Relaxed structures from a DFT study of an adlayer of SiH on Si-terminated hexagonal MoSi2(10-11)

They can include metastable forms and reference structures, such as a clean host or a free molecule. Learned potentials proposed many of the starting structures, and made any amorphous part.

A slab (H8Mo18Si50), relaxed in rev-vdW-DF2 with the first 27 atoms held:
76
Lattice="10.3614 0 0 -1.1248 10.3002 0 0 0 25" pbc="T T F"
Si 4.466 0.665 6
Si 9.451 2.389 6.018
Si 7.545 4.098 6
Si 2.169 5.822 6.018
Si 0.262 7.532 6
Si 5.248 9.255 6.018
Si 1.502 1.751 6.596
Si 4.58 5.184 6.596
Si 7.659 8.617 6.596
Si 7.383 1.099 7.139
Mo 5.476 2.832 7.148
Si 0.1 4.532 7.139
Mo 8.555 6.265 7.148
Si 3.179 7.965 7.139
Mo 1.273 9.699 7.148
Mo 9.818 0.487 7.717
Mo 2.536 3.92 7.717
Mo 5.614 7.354 7.717
Si 3.408 1.566 8.296
Mo 8.417 3.292 8.287
Si 6.487 4.999 8.296
Mo 1.134 6.726 8.287
Si -0.796 8.433 8.296
Mo 4.213 10.159 8.287
Si 0.491 2.657 8.839
Si 3.57 6.09 8.839
Si 6.649 9.524 8.839
Si 1.393 0.359 9.338
Si 4.465 3.783 9.349
Si 6.363 2.093 9.405
Si 9.443 5.565 9.401
Si 7.526 7.249 9.372
Si 2.155 8.936 9.408
Si 1.459 4.896 10.04
Si 8.753 1.475 10.05
Si 4.566 8.357 10.095
Si 4.275 0.73 10.544
Mo 8.553 9.433 10.517
Mo 2.335 2.507 10.573
Si 7.338 4.25 10.591
Mo 5.412 5.965 10.561
Si 0.072 7.657 10.651
Mo 9.781 3.659 11.025
Mo 2.532 7.033 11.065
Mo 6.79 0.221 11.198
Mo 5.254 2.983 11.578
Mo 8.362 6.477 11.621
Mo 1.1 9.918 11.643
Si 0.316 1.263 11.693
Si 3.356 4.682 11.679
Si 6.415 8.074 11.894
Si 7.644 2.504 12.291
Si 0.351 5.787 12.382
Si 3.42 9.194 12.429
Si 1.129 3.402 12.835
Si 8.72 0.004 12.852
Si 3.269 1.658 12.898
Si 6.022 4.94 12.897
Si 4.424 6.929 12.893
Si 9.086 8.456 12.951
Si 5.577 0.891 13.291
Si 8.055 5.495 13.954
Si 0.861 8.848 13.958
Si 10.146 1.737 14.069
Si 8.349 3.198 14.419
Si 2.719 3.385 14.532
Si 1.215 6.573 14.463
H 6.083 0.991 14.7
Si 3.414 5.678 14.667
H 0.454 1.005 15.197
H 7.866 6.284 15.219
H 0.793 9.652 15.226
H 7.556 2.76 15.622
H 0.399 6.195 15.678
H 2.069 3.009 15.843
H 4.075 5.934 15.994

A slab (H10Mo18Si52), relaxed in rev-vdW-DF2 with the first 27 atoms held:
80
Lattice="10.3614 0 0 -1.1248 10.3002 0 0 0 25" pbc="T T F"
Si 4.466 0.665 6
Si 9.451 2.389 6.018
Si 7.545 4.098 6
Si 2.169 5.822 6.018
Si 0.262 7.532 6
Si 5.248 9.255 6.018
Si 1.502 1.751 6.596
Si 4.58 5.184 6.596
Si 7.659 8.617 6.596
Si 7.383 1.099 7.139
Mo 5.476 2.832 7.148
Si 0.1 4.532 7.139
Mo 8.555 6.265 7.148
Si 3.179 7.965 7.139
Mo 1.273 9.699 7.148
Mo 9.818 0.487 7.717
Mo 2.536 3.92 7.717
Mo 5.614 7.354 7.717
Si 3.408 1.566 8.296
Mo 8.417 3.292 8.287
Si 6.487 4.999 8.296
Mo 1.134 6.726 8.287
Si -0.796 8.433 8.296
Mo 4.213 10.159 8.287
Si 0.491 2.657 8.839
Si 3.57 6.09 8.839
Si 6.649 9.524 8.839
Si 1.375 0.38 9.345
Si 4.471 3.787 9.306
Si 7.554 7.239 9.332
Si 6.361 2.09 9.422
Si 9.442 5.531 9.405
Si 2.134 8.962 9.407
Si 8.765 1.503 10.12
Si 1.432 4.861 10.072
Si 4.51 8.365 10.078
Mo 2.399 2.51 10.478
Mo 5.428 5.974 10.534
Mo 8.525 9.45 10.527
Si 4.282 0.706 10.602
Si 7.388 4.233 10.589
Si 0.057 7.679 10.605
Mo 2.514 7.017 11.056
Mo 9.784 3.663 11.202
Mo 6.767 0.235 11.319
Mo 5.275 3.081 11.55
Si 3.325 4.638 11.601
Mo 8.348 6.504 11.602
Si 6.449 8.08 11.641
Mo 1.05 9.991 11.647
Si 0.349 1.386 11.813
Si 0.372 5.837 12.32
Si 7.63 2.552 12.484
Si 8.822 0.019 12.808
Si 3.097 1.855 12.827
Si 6.203 5.032 12.823
Si 4.345 6.697 12.825
Si 2.853 8.795 12.759
Si 9.122 8.44 12.923
Si 5.383 1.241 13.193
Si 5.083 9.019 13.421
Si 0.184 3.601 13.696
Si 0.798 8.868 14.049
Si 7.782 6.184 14.087
Si 9.892 1.374 14.418
Si 1.222 6.579 14.448
Si 2.377 3.353 14.507
Si 3.338 5.536 14.639
H 5.465 1.047 14.673
H 5.535 9.163 14.837
Si 7.922 2.52 14.88
H 7.128 7.202 14.981
Si 8.979 4.544 15.225
H 0.773 9.654 15.319
H 0.255 0.63 15.494
H 6.882 1.945 15.792
H 0.497 6.338 15.755
H 2.293 2.802 15.91
H 4.066 5.749 15.941
H 9.37 4.781 16.651

A slab (H10Mo18Si52), relaxed in rev-vdW-DF2 with the first 27 atoms held:
80
Lattice="10.3614 0 0 -1.1248 10.3002 0 0 0 25" pbc="T T F"
Si 4.466 0.665 6
Si 9.451 2.389 6.018
Si 7.545 4.098 6
Si 2.169 5.822 6.018
Si 0.262 7.532 6
Si 5.248 9.255 6.018
Si 1.502 1.751 6.596
Si 4.58 5.184 6.596
Si 7.659 8.617 6.596
Si 7.383 1.099 7.139
Mo 5.476 2.832 7.148
Si 0.1 4.532 7.139
Mo 8.555 6.265 7.148
Si 3.179 7.965 7.139
Mo 1.273 9.699 7.148
Mo 9.818 0.487 7.717
Mo 2.536 3.92 7.717
Mo 5.614 7.354 7.717
Si 3.408 1.566 8.296
Mo 8.417 3.292 8.287
Si 6.487 4.999 8.296
Mo 1.134 6.726 8.287
Si -0.796 8.433 8.296
Mo 4.213 10.159 8.287
Si 0.491 2.657 8.839
Si 3.57 6.09 8.839
Si 6.649 9.524 8.839
Si 1.388 0.336 9.359
Si 6.384 2.098 9.386
Si 4.464 3.783 9.396
Si 9.457 5.529 9.4
Si 7.564 7.22 9.354
Si 2.15 8.928 9.388
Si 8.747 1.459 10.038
Si 1.482 4.873 10.004
Si 4.547 8.312 10.01
Si 4.272 0.77 10.493
Mo 2.377 2.477 10.582
Si 7.378 4.253 10.588
Mo 5.42 5.962 10.616
Si 0.078 7.62 10.618
Mo 8.511 9.416 10.579
Mo 9.824 3.606 11.042
Mo 6.735 0.241 11.104
Mo 2.54 7.108 11.175
Si 0.301 1.274 11.615
Mo 8.398 6.499 11.647
Si 6.468 8.128 11.588
Mo 5.316 2.991 11.706
Si 3.256 4.65 11.73
Mo 1.089 9.848 11.699
Si 3.534 9.322 12.206
Si 7.761 2.489 12.322
Si 0.304 5.658 12.389
Si 1.343 3.436 12.815
Si 3.28 1.597 12.946
Si 6.261 4.996 12.865
Si 4.449 6.86 12.947
Si 9.319 8.609 12.919
Si 7.311 10.124 13.015
Si 5.629 0.929 13.25
Si 1.752 8.088 13.437
Si 1.392 0.025 14.11
Si 4.271 3.456 14.108
Si 7.66 6.367 14.097
Si 6.228 8.197 14.156
H 2.877 8.652 14.322
Si 8.696 1.801 14.384
Si 1.166 6.108 14.534
H 6.152 0.908 14.645
Si 0.611 2.182 14.662
Si 3.478 5.586 14.73
H 5.086 2.9 15.25
H 8.245 5.73 15.321
H 5.47 8.77 15.328
H 0.865 9.64 15.316
H 7.94 1.66 15.679
H 0.363 6.093 15.806
H 1.081 2.647 16.015
H 4.035 6.029 16.061

A slab (H10Mo18Si52), relaxed in rev-vdW-DF2 with the first 27 atoms held:
80
Lattice="10.3614 0 0 -1.1248 10.3002 0 0 0 25" pbc="T T F"
Si 4.466 0.665 6
Si 9.451 2.389 6.018
Si 7.545 4.098 6
Si 2.169 5.822 6.018
Si 0.262 7.532 6
Si 5.248 9.255 6.018
Si 1.502 1.751 6.596
Si 4.58 5.184 6.596
Si 7.659 8.617 6.596
Si 7.383 1.099 7.139
Mo 5.476 2.832 7.148
Si 0.1 4.532 7.139
Mo 8.555 6.265 7.148
Si 3.179 7.965 7.139
Mo 1.273 9.699 7.148
Mo 9.818 0.487 7.717
Mo 2.536 3.92 7.717
Mo 5.614 7.354 7.717
Si 3.408 1.566 8.296
Mo 8.417 3.292 8.287
Si 6.487 4.999 8.296
Mo 1.134 6.726 8.287
Si -0.796 8.433 8.296
Mo 4.213 10.159 8.287
Si 0.491 2.657 8.839
Si 3.57 6.09 8.839
Si 6.649 9.524 8.839
Si 1.388 0.349 9.353
Si 6.368 2.076 9.393
Si 4.469 3.794 9.357
Si 9.44 5.507 9.383
Si 7.543 7.223 9.37
Si 2.153 8.932 9.388
Si 1.469 4.886 9.99
Si 8.78 1.463 10.09
Si 4.535 8.347 10.075
Si 4.246 0.761 10.513
Si 7.329 4.206 10.517
Si 0.063 7.601 10.523
Mo 2.342 2.493 10.646
Mo 5.422 5.99 10.598
Mo 8.478 9.397 10.631
Mo 9.797 3.666 11.096
Mo 2.551 7.05 11.129
Mo 6.671 0.262 11.191
Mo 1.098 9.757 11.559
Mo 5.272 3.096 11.67
Si 3.269 4.668 11.675
Mo 8.383 6.417 11.663
Si 6.444 8.134 11.655
Si 0.375 1.264 11.78
Si 7.649 2.459 12.334
Si 0.44 5.861 12.307
Si 3.49 9.296 12.402
Si 1.314 3.579 12.817
Si 6.42 5.14 12.828
Si -0.876 8.599 12.894
Si 3.153 1.252 12.985
Si 7.382 10.243 12.981
Si 4.327 6.448 13.076
Si 5.536 1.188 13.303
Si 8.731 4.358 13.28
Si 1.398 7.788 13.268
Si 4.454 4.139 14.022
Si -0.115 1.196 14.12
Si 8.07 7.198 14.131
Si 4.443 8.369 14.412
H 9.32 4.49 14.643
H 6.084 1.22 14.702
H 1.798 7.869 14.702
H 9.471 2.307 14.779
Si 6.649 8.914 14.77
Si 2.287 3.611 14.944
Si 2.043 1.316 15.06
H 5.373 4.038 15.227
H 8.777 6.526 15.274
H 3.659 8.238 15.684
H 1.712 4.661 15.859
H 2.577 0.371 16.102
H 7.059 9.515 16.089

A slab (H12Mo18Si54), relaxed in rev-vdW-DF2 with the first 27 atoms held:
84
Lattice="10.3614 0 0 -1.1248 10.3002 0 0 0 25" pbc="T T F"
Si 4.466 0.665 6
Si 9.451 2.389 6.018
Si 7.545 4.098 6
Si 2.169 5.822 6.018
Si 0.262 7.532 6
Si 5.248 9.255 6.018
Si 1.502 1.751 6.596
Si 4.58 5.184 6.596
Si 7.659 8.617 6.596
Si 7.383 1.099 7.139
Mo 5.476 2.832 7.148
Si 0.1 4.532 7.139
Mo 8.555 6.265 7.148
Si 3.179 7.965 7.139
Mo 1.273 9.699 7.148
Mo 9.818 0.487 7.717
Mo 2.536 3.92 7.717
Mo 5.614 7.354 7.717
Si 3.408 1.566 8.296
Mo 8.417 3.292 8.287
Si 6.487 4.999 8.296
Mo 1.134 6.726 8.287
Si -0.796 8.433 8.296
Mo 4.213 10.159 8.287
Si 0.491 2.657 8.839
Si 3.57 6.09 8.839
Si 6.649 9.524 8.839
Si 1.39 0.33 9.407
Si 6.37 2.084 9.382
Si 4.471 3.791 9.365
Si 9.452 5.502 9.368
Si 7.55 7.21 9.363
Si 2.162 8.938 9.394
Si 1.513 4.871 9.989
Si 4.551 8.311 10.025
Si 8.794 1.445 10.052
Si 4.265 0.759 10.504
Si 7.34 4.212 10.519
Si 0.075 7.61 10.509
Mo 5.41 5.954 10.644
Mo 8.504 9.375 10.638
Mo 2.354 2.479 10.673
Mo 6.713 0.23 11.131
Mo 9.831 3.667 11.063
Mo 2.541 7.069 11.096
Si 6.442 8.117 11.619
Si 0.351 1.307 11.745
Mo 5.301 3.022 11.668
Mo 8.372 6.367 11.662
Si 3.298 4.636 11.751
Mo 1.129 9.774 11.784
Si 7.707 2.447 12.245
Si 0.426 5.824 12.249
Si 3.532 9.29 12.353
Si 1.31 3.602 12.831
Si -0.876 8.451 12.834
Si 3.399 1.553 12.913
Si 6.438 5.317 12.891
Si 7.305 10.162 12.921
Si 4.138 6.641 13.03
Si 8.739 4.309 13.24
Si 5.73 1.054 13.265
Si 1.461 7.646 13.27
Si 10.006 1.198 14.008
Si 5.407 3.756 14.19
Si 8.106 7.154 14.161
Si 4.423 8.536 14.447
Si 0.409 10.228 14.389
H 9.334 4.418 14.601
H 6.279 1.074 14.656
H 1.916 7.644 14.689
Si 6.666 8.855 14.766
Si 3.713 5.176 14.894
H 9.481 2.204 14.988
Si 1.827 3.808 15.113
Si 2.828 1.728 15.196
H 6.362 3.251 15.236
H 8.832 6.479 15.289
H 0.331 9.161 15.454
H 3.59 8.602 15.691
H 3.959 1.43 16.145
H 0.737 4.233 16.051
H 4.129 5.905 16.148
H 7.08 9.524 16.051

A slab (H12Mo18Si54), relaxed in rev-vdW-DF2 with the first 27 atoms held:
84
Lattice="10.3614 0 0 -1.1248 10.3002 0 0 0 25" pbc="T T F"
Si 4.466 0.665 6
Si 9.451 2.389 6.018
Si 7.545 4.098 6
Si 2.169 5.822 6.018
Si 0.262 7.532 6
Si 5.248 9.255 6.018
Si 1.502 1.751 6.596
Si 4.58 5.184 6.596
Si 7.659 8.617 6.596
Si 7.383 1.099 7.139
Mo 5.476 2.832 7.148
Si 0.1 4.532 7.139
Mo 8.555 6.265 7.148
Si 3.179 7.965 7.139
Mo 1.273 9.699 7.148
Mo 9.818 0.487 7.717
Mo 2.536 3.92 7.717
Mo 5.614 7.354 7.717
Si 3.408 1.566 8.296
Mo 8.417 3.292 8.287
Si 6.487 4.999 8.296
Mo 1.134 6.726 8.287
Si -0.796 8.433 8.296
Mo 4.213 10.159 8.287
Si 0.491 2.657 8.839
Si 3.57 6.09 8.839
Si 6.649 9.524 8.839
Si 1.405 0.317 9.382
Si 6.351 2.073 9.396
Si 4.465 3.774 9.383
Si 9.453 5.524 9.36
Si 7.542 7.22 9.367
Si 2.182 8.931 9.382
Si 8.761 1.433 9.989
Si 1.507 4.866 10
Si 4.579 8.295 9.978
Si 7.346 4.199 10.492
Si 0.064 7.626 10.534
Si 4.273 0.763 10.56
Mo 5.439 5.914 10.58
Mo 8.515 9.383 10.642
Mo 2.353 2.515 10.696
Mo 9.812 3.692 11.062
Mo 2.549 7.059 11.114
Mo 6.732 0.256 11.163
Si 0.316 1.238 11.561
Si 3.386 4.694 11.698
Mo 8.367 6.42 11.651
Si 6.348 8.108 11.727
Mo 1.161 9.799 11.74
Mo 5.309 3.011 11.778
Si 7.766 2.448 12.219
Si 0.388 5.825 12.255
Si 3.549 9.199 12.314
Si 6.399 5.176 12.845
Si 4.452 6.922 12.833
Si 8.62 0.011 12.917
Si 3.244 1.542 12.928
Si 1.125 3.313 12.92
Si 9.367 8.369 12.963
Si 8.727 4.365 13.235
Si 1.438 7.666 13.267
Si 5.922 1.221 13.457
Si -0.107 1.527 14.094
Si 7.45 6.958 14.104
Si 0.208 10.047 14.132
H 7.082 1.694 14.351
Si 5.192 3.67 14.462
Si 4.273 9.502 14.537
H 9.342 4.463 14.59
H 2.085 7.687 14.62
Si 6.593 9.049 14.722
Si 3.951 5.659 14.756
Si 1.95 4.383 14.889
Si 3.256 2.44 15.136
H 9.509 2.055 15.287
H 6.42 3.598 15.337
H 8.174 6.313 15.259
H 0.81 9.55 15.412
H 0.837 4.714 15.839
H 3.448 9.441 15.79
H 4.31 6.404 16.019
H 7.143 9.519 16.045
H 3.185 1.523 16.323

A slab (H12Mo18Si54), relaxed in rev-vdW-DF2 with the first 27 atoms held:
84
Lattice="10.3614 0 0 -1.1248 10.3002 0 0 0 25" pbc="T T F"
Si 4.466 0.665 6
Si 9.451 2.389 6.018
Si 7.545 4.098 6
Si 2.169 5.822 6.018
Si 0.262 7.532 6
Si 5.248 9.255 6.018
Si 1.502 1.751 6.596
Si 4.58 5.184 6.596
Si 7.659 8.617 6.596
Si 7.383 1.099 7.139
Mo 5.476 2.832 7.148
Si 0.1 4.532 7.139
Mo 8.555 6.265 7.148
Si 3.179 7.965 7.139
Mo 1.273 9.699 7.148
Mo 9.818 0.487 7.717
Mo 2.536 3.92 7.717
Mo 5.614 7.354 7.717
Si 3.408 1.566 8.296
Mo 8.417 3.292 8.287
Si 6.487 4.999 8.296
Mo 1.134 6.726 8.287
Si -0.796 8.433 8.296
Mo 4.213 10.159 8.287
Si 0.491 2.657 8.839
Si 3.57 6.09 8.839
Si 6.649 9.524 8.839
Si 7.556 7.238 9.326
Si 1.385 0.337 9.409
Si 6.381 2.112 9.413
Si 4.468 3.785 9.385
Si 9.448 5.513 9.375
Si 2.158 8.928 9.38
Si 8.757 1.445 10.028
Si 1.484 4.867 10.036
Si 4.551 8.313 10.005
Si 4.248 0.764 10.511
Si 7.411 4.263 10.546
Si 0.069 7.61 10.53
Mo 5.433 5.958 10.554
Mo 8.513 9.402 10.597
Mo 2.393 2.502 10.734
Mo 6.68 0.223 11.123
Mo 9.834 3.609 11.097
Mo 2.541 7.023 11.114
Mo 8.353 6.493 11.544
Si 0.271 1.227 11.668
Mo 5.388 3.117 11.738
Si 3.379 4.671 11.706
Si 6.4 8.122 11.688
Mo 1.119 9.785 11.732
Si 7.788 2.505 12.294
Si 0.264 5.748 12.303
Si 3.485 9.263 12.329
Si 6.446 5.249 12.763
Si 4.394 6.889 12.828
Si 7.369 10.196 12.901
Si 3.265 1.426 13.028
Si 1.212 3.399 12.965
Si 9.366 8.412 12.961
Si 5.638 1.071 13.226
Si 1.377 7.597 13.24
Si 7.791 6.681 14.068
Si 0.211 10.134 14.143
Si 8.545 1.801 14.394
Si 5.346 3.593 14.363
Si 4.469 8.759 14.45
H 2.012 7.618 14.595
H 6.084 1.117 14.657
Si 0.434 1.911 14.702
Si 6.784 8.713 14.68
Si 4.185 5.601 14.788
Si 2.164 4.415 14.938
H 8.541 5.94 15.14
Si 3.438 2.446 15.181
H 6.605 3.505 15.19
H 0.908 9.508 15.321
H 7.834 1.516 15.688
H 3.623 8.733 15.695
H 1.058 4.814 15.874
H 4.659 6.327 16.02
H 7.278 9.243 16
H 0.703 2.247 16.144
H 3.409 1.552 16.388

A slab (H14Mo18Si56), relaxed in rev-vdW-DF2 with the first 27 atoms held:
88
Lattice="10.3614 0 0 -1.1248 10.3002 0 0 0 25" pbc="T T F"
Si 4.466 0.665 6
Si 9.451 2.389 6.018
Si 7.545 4.098 6
Si 2.169 5.822 6.018
Si 0.262 7.532 6
Si 5.248 9.255 6.018
Si 1.502 1.751 6.596
Si 4.58 5.184 6.596
Si 7.659 8.617 6.596
Si 7.383 1.099 7.139
Mo 5.476 2.832 7.148
Si 0.1 4.532 7.139
Mo 8.555 6.265 7.148
Si 3.179 7.965 7.139
Mo 1.273 9.699 7.148
Mo 9.818 0.487 7.717
Mo 2.536 3.92 7.717
Mo 5.614 7.354 7.717
Si 3.408 1.566 8.296
Mo 8.417 3.292 8.287
Si 6.487 4.999 8.296
Mo 1.134 6.726 8.287
Si -0.796 8.433 8.296
Mo 4.213 10.159 8.287
Si 0.491 2.657 8.839
Si 3.57 6.09 8.839
Si 6.649 9.524 8.839
Si 1.382 0.344 9.39
Si 6.373 2.072 9.381
Si 4.47 3.776 9.381
Si 9.454 5.523 9.383
Si 7.547 7.219 9.378
Si 2.174 8.941 9.384
Si 8.793 1.401 9.948
Si 1.52 4.833 9.957
Si 4.587 8.278 9.963
Si 4.267 0.784 10.521
Si 7.386 4.235 10.491
Si 0.061 7.637 10.534
Mo 5.451 5.921 10.567
Mo 8.534 9.369 10.6
Mo 2.372 2.521 10.724
Mo 6.696 0.204 11.135
Mo 2.514 7.043 11.131
Mo 9.798 3.663 11.163
Si 0.245 1.255 11.687
Si 3.408 4.695 11.694
Mo 8.411 6.446 11.714
Si 6.386 8.093 11.726
Mo 1.135 9.862 11.745
Mo 5.356 3.018 11.753
Si 7.748 2.311 12.099
Si 0.506 5.765 12.182
Si 3.543 9.177 12.245
Si 6.473 5.091 12.765
Si 4.479 6.925 12.799
Si -0.963 8.856 12.914
Si 8.468 0.012 12.977
Si 3.256 1.565 12.977
Si 1.242 3.436 12.972
Si 5.663 1.066 13.321
Si 1.511 7.83 13.265
Si 8.741 4.174 13.402
Si -0.598 6.827 13.989
Si 1.423 0.056 14.163
Si 7.18 6.777 14.196
Si 5.234 3.671 14.39
H 6.644 1.481 14.461
Si 8.385 1.946 14.52
Si 4.194 9.333 14.523
H 9.566 4.72 14.562
H 2.215 7.736 14.593
Si 0.325 2.01 14.659
Si 4.098 5.716 14.757
Si 6.512 8.942 14.752
Si 2.124 4.49 14.963
Si 3.358 2.497 15.174
H 6.47 3.567 15.246
H 0.936 9.648 15.33
H 7.603 5.937 15.383
H -0.403 6.779 15.473
H 3.37 9.393 15.775
H 1.025 4.858 15.916
H 7.973 1.96 15.976
H 4.596 6.441 15.983
H 0.559 2.453 16.08
H 7.054 9.41 16.08
H 3.347 1.582 16.363

A slab (H14Mo18Si56), relaxed in rev-vdW-DF2 with the first 27 atoms held:
88
Lattice="10.3614 0 0 -1.1248 10.3002 0 0 0 25" pbc="T T F"
Si 4.466 0.665 6
Si 9.451 2.389 6.018
Si 7.545 4.098 6
Si 2.169 5.822 6.018
Si 0.262 7.532 6
Si 5.248 9.255 6.018
Si 1.502 1.751 6.596
Si 4.58 5.184 6.596
Si 7.659 8.617 6.596
Si 7.383 1.099 7.139
Mo 5.476 2.832 7.148
Si 0.1 4.532 7.139
Mo 8.555 6.265 7.148
Si 3.179 7.965 7.139
Mo 1.273 9.699 7.148
Mo 9.818 0.487 7.717
Mo 2.536 3.92 7.717
Mo 5.614 7.354 7.717
Si 3.408 1.566 8.296
Mo 8.417 3.292 8.287
Si 6.487 4.999 8.296
Mo 1.134 6.726 8.287
Si -0.796 8.433 8.296
Mo 4.213 10.159 8.287
Si 0.491 2.657 8.839
Si 3.57 6.09 8.839
Si 6.649 9.524 8.839
Si 1.381 0.345 9.392
Si 6.376 2.072 9.382
Si 4.47 3.776 9.38
Si 9.456 5.52 9.383
Si 7.545 7.218 9.38
Si 2.173 8.943 9.383
Si 8.798 1.399 9.95
Si 1.522 4.831 9.953
Si 4.587 8.282 9.963
Si 4.266 0.787 10.521
Si 7.386 4.236 10.493
Si 0.063 7.633 10.534
Mo 5.452 5.926 10.564
Mo 8.534 9.357 10.595
Mo 2.372 2.52 10.726
Mo 6.697 0.211 11.136
Mo 2.518 7.045 11.132
Mo 9.801 3.665 11.16
Si 0.234 1.25 11.708
Si 3.404 4.694 11.694
Mo 8.413 6.431 11.725
Si 6.394 8.102 11.718
Mo 1.135 9.864 11.742
Mo 5.357 3.026 11.752
Si 7.749 2.317 12.101
Si 0.52 5.764 12.177
Si 3.543 9.185 12.243
Si 6.453 5.11 12.758
Si 4.484 6.938 12.802
Si -0.96 8.853 12.907
Si 8.493 0.045 12.971
Si 3.25 1.563 12.98
Si 1.24 3.437 12.975
Si 5.657 1.074 13.321
Si 1.514 7.838 13.262
Si 8.76 4.194 13.401
Si -0.586 6.823 13.981
Si 1.412 0.059 14.16
Si 7.175 6.8 14.184
Si 5.228 3.682 14.384
H 6.647 1.481 14.465
Si 8.364 2.005 14.534
Si 4.206 9.337 14.52
H 9.596 4.745 14.554
H 2.218 7.749 14.59
Si 0.311 2.011 14.661
Si 6.53 8.973 14.745
Si 4.091 5.726 14.756
Si 2.123 4.492 14.968
Si 3.356 2.5 15.174
H 6.459 3.587 15.246
H 0.929 9.649 15.325
H 7.604 5.963 15.371
H -0.416 6.791 15.468
H 3.385 9.389 15.776
H 1.025 4.86 15.923
H 7.964 2.053 15.993
H 4.6 6.443 15.983
H 0.557 2.46 16.078
H 7.068 9.434 16.077
H 3.358 1.585 16.363

A slab (H14Mo18Si56), relaxed in rev-vdW-DF2 with the first 27 atoms held:
88
Lattice="10.3614 0 0 -1.1248 10.3002 0 0 0 25" pbc="T T F"
Si 4.466 0.665 6
Si 9.451 2.389 6.018
Si 7.545 4.098 6
Si 2.169 5.822 6.018
Si 0.262 7.532 6
Si 5.248 9.255 6.018
Si 1.502 1.751 6.596
Si 4.58 5.184 6.596
Si 7.659 8.617 6.596
Si 7.383 1.099 7.139
Mo 5.476 2.832 7.148
Si 0.1 4.532 7.139
Mo 8.555 6.265 7.148
Si 3.179 7.965 7.139
Mo 1.273 9.699 7.148
Mo 9.818 0.487 7.717
Mo 2.536 3.92 7.717
Mo 5.614 7.354 7.717
Si 3.408 1.566 8.296
Mo 8.417 3.292 8.287
Si 6.487 4.999 8.296
Mo 1.134 6.726 8.287
Si -0.796 8.433 8.296
Mo 4.213 10.159 8.287
Si 0.491 2.657 8.839
Si 3.57 6.09 8.839
Si 6.649 9.524 8.839
Si 7.546 7.227 9.333
Si 1.37 0.342 9.405
Si 6.374 2.093 9.402
Si 4.475 3.785 9.388
Si 9.438 5.518 9.367
Si 2.167 8.94 9.375
Si 8.759 1.436 10.019
Si 1.513 4.829 9.985
Si 4.585 8.3 9.998
Si 4.25 0.791 10.513
Si 7.366 4.234 10.515
Si 0.069 7.637 10.503
Mo 5.431 5.949 10.595
Mo 8.512 9.381 10.589
Mo 2.356 2.481 10.756
Mo 6.677 0.223 11.145
Mo 2.558 7.029 11.09
Mo 9.798 3.672 11.171
Mo 8.384 6.456 11.542
Si 0.234 1.225 11.684
Si 3.374 4.676 11.699
Mo 1.076 9.758 11.747
Mo 5.387 3.142 11.759
Si 6.403 8.065 11.765
Si 0.486 5.845 12.16
Si 7.726 2.39 12.269
Si 3.476 9.261 12.264
Si 6.492 5.316 12.886
Si 4.353 6.93 12.867
Si 9.331 8.587 12.911
Si 3.206 1.404 13.042
Si 1.156 3.339 12.996
Si 7.311 10.102 12.968
Si 5.548 1.084 13.24
Si 1.479 7.694 13.229
Si 8.956 4.629 13.298
Si 0.214 10.194 14.157
Si 9.389 6.678 14.348
Si 8.437 1.704 14.406
Si 5.209 3.617 14.386
Si 4.304 8.923 14.45
H 8.333 4.015 14.548
H 2.083 7.626 14.596
H 6.036 1.131 14.663
Si 0.315 1.88 14.724
Si 4.002 5.623 14.793
Si 6.58 8.729 14.779
Si 2.039 4.39 14.931
Si 7.107 6.47 14.956
Si 3.335 2.441 15.185
H 6.416 3.484 15.276
H 0.863 9.498 15.328
H -0.07 6.805 15.552
H 7.731 1.625 15.727
H 3.443 9.002 15.68
H 0.956 4.747 15.905
H 4.273 6.378 16.065
H 7.042 9.389 16.059
H 0.586 2.247 16.159
H 6.716 5.944 16.314
H 3.34 1.548 16.392

A slab (H14Mo18Si56), relaxed in rev-vdW-DF2 with the first 27 atoms held:
88
Lattice="10.3614 0 0 -1.1248 10.3002 0 0 0 25" pbc="T T F"
Si 4.466 0.665 6
Si 9.451 2.389 6.018
Si 7.545 4.098 6
Si 2.169 5.822 6.018
Si 0.262 7.532 6
Si 5.248 9.255 6.018
Si 1.502 1.751 6.596
Si 4.58 5.184 6.596
Si 7.659 8.617 6.596
Si 7.383 1.099 7.139
Mo 5.476 2.832 7.148
Si 0.1 4.532 7.139
Mo 8.555 6.265 7.148
Si 3.179 7.965 7.139
Mo 1.273 9.699 7.148
Mo 9.818 0.487 7.717
Mo 2.536 3.92 7.717
Mo 5.614 7.354 7.717
Si 3.408 1.566 8.296
Mo 8.417 3.292 8.287
Si 6.487 4.999 8.296
Mo 1.134 6.726 8.287
Si -0.796 8.433 8.296
Mo 4.213 10.159 8.287
Si 0.491 2.657 8.839
Si 3.57 6.09 8.839
Si 6.649 9.524 8.839
Si 7.537 7.23 9.347
Si 1.374 0.337 9.398
Si 6.363 2.078 9.397
Si 4.465 3.782 9.389
Si 9.442 5.531 9.367
Si 2.181 8.942 9.375
Si 8.752 1.427 10.003
Si 1.505 4.851 9.987
Si 4.604 8.287 9.992
Si 4.259 0.783 10.53
Si 7.357 4.219 10.502
Si 0.067 7.637 10.522
Mo 5.442 5.917 10.597
Mo 8.525 9.396 10.611
Mo 2.36 2.512 10.71
Mo 6.685 0.209 11.148
Mo 9.801 3.677 11.14
Mo 2.542 7.05 11.081
Si 0.255 1.264 11.63
Mo 8.404 6.458 11.578
Si 3.383 4.697 11.704
Mo 5.338 3.058 11.773
Si 6.381 8.032 11.825
Mo 1.102 9.821 11.754
Si 7.734 2.398 12.242
Si 0.448 5.829 12.23
Si 3.489 9.174 12.238
Si 4.38 6.946 12.825
Si 1.212 3.417 12.926
Si 6.51 5.238 12.894
Si 9.36 8.737 12.933
Si 3.242 1.537 12.983
Si 7.254 10.111 13.018
Si 8.752 4.448 13.242
Si 1.457 7.709 13.226
Si 5.651 1.05 13.311
Si 1.394 0.017 14.151
Si 9.175 6.799 14.189
Si 8.458 1.726 14.433
Si 5.212 3.669 14.419
H 6.511 1.463 14.504
Si 4.113 9.299 14.506
H 2.041 7.673 14.606
Si 0.342 1.999 14.666
H 9.258 4.43 14.661
Si 4.01 5.706 14.771
Si 6.379 8.756 14.801
Si 2.056 4.468 14.894
Si 6.969 6.501 14.919
Si 3.328 2.5 15.172
H 6.449 3.542 15.276
H -0.186 6.682 15.3
H 0.933 9.653 15.327
H 3.233 9.355 15.717
H 0.951 4.846 15.837
H 7.942 1.703 15.851
H 4.24 6.481 16.04
H 0.587 2.383 16.1
H 6.885 9.382 16.083
H 6.715 5.92 16.285
H 3.279 1.607 16.376
